Relaxed structures: VZrN2Cl

In VZrN2Cl, every V atom was replaced by Cr, Fe, Co or As. Each began in the structure of VZrN2Cl, and the atoms and the lattice relaxed within its symmetry.

CrZrN2Cl (F222), held on the lattice of VZrN2Cl, spin-polarized, relaxed in PBEsol:
{"group": "F222", "cell": {"a": 5.101, "b": 5.107, "c": 11.554}, "sites": [["Cl", "4a", 0, 0, 0], ["Cr", "4b", 0, 0, 0.5], ["N", "8g", 0, 0, 0.3392], ["Zr", "4c", 0.25, 0.25, 0.25]]}
